Relaxed crystal structures

Cu3RuO5 (P4/nmm), relaxed in r2SCAN:
{"group": "P4/nmm", "origin": 2, "cell": {"a": 7.076, "c": 4.057}, "sites": [["Cu", "2a", 0.75, 0.25, 0], ["Cu", "4e", 0, 0, 0.5], ["Ru", "2c", 0.25, 0.25, 0.2008], ["O", "2c", 0.25, 0.25, 0.7505], ["O", "8i", 0.25, 0.5245, 0.2729]]}

Cu3RuO5 (P-1), relaxed in r2SCAN:
{"group": "P-1", "cell": {"a": 6.144, "b": 2.889, "c": 12.163, "alpha": 92.07, "beta": 88.32, "gamma": 104.83}, "sites": [["Cu", "1a", 0, 0, 0], ["Cu", "1d", 0.5, 0, 0], ["Cu", "2i", 0.3703, 0.867, 0.4018], ["Cu", "2i", 0.8679, 0.8192, 0.3951], ["Ru", "2i", 0.19, 0.4151, 0.1999], ["O", "2i", 0.3015, 0.4012, 0.0431], ["O", "2i", 0.9817, 0.8061, 0.1523], ["O", "2i", 0.3974, 0.0242, 0.2479], ["O", "2i", 0.0743, 0.4289, 0.3561], ["O", "2i", 0.6731, 0.2178, 0.4412]]}

Cu3RuO5 (P21/c), relaxed in r2SCAN:
{"group": "P2_1/c", "cell": {"a": 3.198, "b": 4.731, "c": 24.545, "beta": 91.26}, "sites": [["Cu", "2a", 0, 0, 0], ["Cu", "2d", 0.5, 0.5, 0], ["Cu", "4e", -0.0265, 0.4636, 0.1025], ["Cu", "4e", 0.5327, 0.9774, 0.1112], ["Ru", "4e", 0.2601, 0.5158, 0.2076], ["O", "4e", 0.7636, 0.7446, 0.0541], ["O", "4e", 0.2966, 0.2337, 0.0527], ["O", "4e", 0.2001, 0.2122, 0.1557], ["O", "4e", 0.7304, 0.6817, 0.1639], ["O", "4e", 0.2525, 0.8482, 0.2548]]}

Cu3RuO5 (P2/m), relaxed in r2SCAN:
{"group": "P2/m", "cell": {"a": 6.132, "b": 3.026, "c": 10.661, "beta": 97.36}, "sites": [["Cu", "1a", 0, 0, 0], ["Cu", "1e", 0.5, 0.5, 0], ["Cu", "2m", 0.8014, 0, 0.2372], ["Cu", "2n", 0.298, 0.5, 0.2276], ["Ru", "1g", 0.5, 0, 0.5], ["Ru", "1f", 0, 0.5, 0.5], ["O", "2n", 0.1963, 0.5, 0.0534], ["O", "2n", 0.6086, 0.5, 0.1742], ["O", "2n", 0.0003, 0.5, 0.3064], ["O", "2n", 0.4414, 0.5, 0.3875], ["O", "2m", 0.1991, 0, 0.5272]]}

Cu3RuO5 (P2/m), relaxed in r2SCAN:
{"group": "P2/m", "cell": {"a": 6.255, "b": 2.997, "c": 41.202, "beta": 88.19}, "sites": [["Cu", "2m", 0.1298, 0, 0.0284], ["Cu", "2n", 0.6298, 0.5, 0.0284], ["Cu", "2m", 0.3893, 0, 0.0852], ["Cu", "2n", 0.8894, 0.5, 0.0851], ["Cu", "2m", 0.6487, 0, 0.1418], ["Cu", "2n", 0.149, 0.5, 0.142], ["Cu", "2m", 0.9063, 0, 0.1989], ["Cu", "2n", 0.405, 0.5, 0.1986], ["Cu", "2m", 0.1642, 0, 0.2564], ["Cu", "2n", 0.6622, 0.5, 0.2554], ["Cu", "2m", 0.4143, 0, 0.3143], ["Cu", "2n", 0.9113, 0.5, 0.3138], ["Ru", "2m", 0.7562, 0, 0.385], ["Ru", "2n", 0.2533, 0.5, 0.3799], ["Ru", "2m", 0.2559, 0, 0.4585], ["Ru", "2n", 0.7539, 0.5, 0.4633], ["O", "2n", 0.326, 0.5, 0.0179], ["O", "2n", 0.9337, 0.5, 0.0389], ["O", "2n", 0.5854, 0.5, 0.0747], ["O", "2n", 0.1932, 0.5, 0.0957], ["O", "2n", 0.8449, 0.5, 0.1314], ["O", "2n", 0.4527, 0.5, 0.1524], ["O", "2n", 0.1018, 0.5, 0.1881], ["O", "2n", 0.7106, 0.5, 0.2095], ["O", "2n", 0.3577, 0.5, 0.2446], ["O", "2n", 0.9702, 0.5, 0.2681], ["O", "2n", 0.6024, 0.5, 0.3004], ["O", "2n", 0.2238, 0.5, 0.3303], ["O", "2n", 0.7861, 0.5, 0.355], ["O", "2m", 0.0589, 0, 0.3853], ["O", "2m", 0.4551, 0, 0.3775], ["O", "2n", 0.7407, 0.5, 0.416], ["O", "2n", 0.27, 0.5, 0.4272], ["O", "2m", 0.9525, 0, 0.46], ["O", "2m", 0.5561, 0, 0.463], ["O", "2n", 0.2435, 0.5, 0.49]]}

Cu3RuO5 (P-1), relaxed in r2SCAN:
{"group": "P-1", "cell": {"a": 5.395, "b": 2.894, "c": 12.906, "alpha": 97.58, "beta": 91.54, "gamma": 77.56}, "sites": [["Cu", "1a", 0, 0, 0], ["Cu", "1e", 0.5, 0.5, 0], ["Cu", "2i", 0.4093, 0.9373, 0.4094], ["Cu", "2i", 0.922, 0.3414, 0.3871], ["Ru", "2i", 0.3595, 0.4057, 0.2036], ["O", "2i", 1.1851, 0.4538, 0.0641], ["O", "2i", 0.5696, 0.7849, 0.1398], ["O", "2i", 0.1344, 1.0496, 0.261], ["O", "2i", 0.5736, 0.3503, 0.3328], ["O", "2i", 0.2123, 0.538, 0.4684]]}

Cu6RuO8 (P-1), relaxed in r2SCAN:
{"group": "P-1", "cell": {"a": 6.125, "b": 2.885, "c": 10.024, "alpha": 83.65, "beta": 96.86, "gamma": 107.18}, "sites": [["Ru", "1a", 0, 0, 0], ["Cu", "1h", 0.5, 0.5, 0.5], ["Cu", "1g", 0, 0.5, 0.5], ["Cu", "2i", 0.2121, 0.339, 0.2523], ["Cu", "2i", 0.7082, 0.2854, 0.2436], ["O", "2i", 0.2195, 0.5972, 0.0643], ["O", "2i", 0.9006, 0.9263, 0.1884], ["O", "2i", 0.5297, 0.6505, 0.3082], ["O", "2i", 0.1869, 0.1434, 0.4417]]}

Cu3RuO5 (P-1), relaxed in r2SCAN:
{"group": "P-1", "cell": {"a": 2.907, "b": 10.61, "c": 12.561, "alpha": 82.02, "beta": 88.22, "gamma": 82.07}, "sites": [["Cu", "2i", 0.0608, 0.4302, 0.1521], ["Cu", "2i", 0.0647, 0.1079, 0.8046], ["Cu", "2i", 0.2644, 0.8375, 0.7747], ["Cu", "2i", 0.2953, 0.9393, 0.4073], ["Cu", "2i", 0.3872, 0.1208, 0.0178], ["Cu", "2i", 0.3969, 0.6361, 0.0361], ["Ru", "2i", 0.1079, 0.2993, 0.4371], ["Ru", "2i", 0.4661, 0.6056, 0.3214], ["O", "2i", 0.0241, 0.4818, 0.367], ["O", "2i", 0.0868, 0.2697, 0.7168], ["O", "2i", 0.0932, 0.94, 0.8861], ["O", "2i", 0.1297, 0.8107, 0.0739], ["O", "2i", 0.1867, 0.1243, 0.4994], ["O", "2i", 0.2205, 0.0053, 0.6886], ["O", "2i", 0.3627, 0.7318, 0.6644], ["O", "2i", 0.3814, 0.6783, 0.8829], ["O", "2i", 0.4259, 0.6586, 0.4662], ["O", "2i", 0.4975, 0.4532, 0.8223]]}
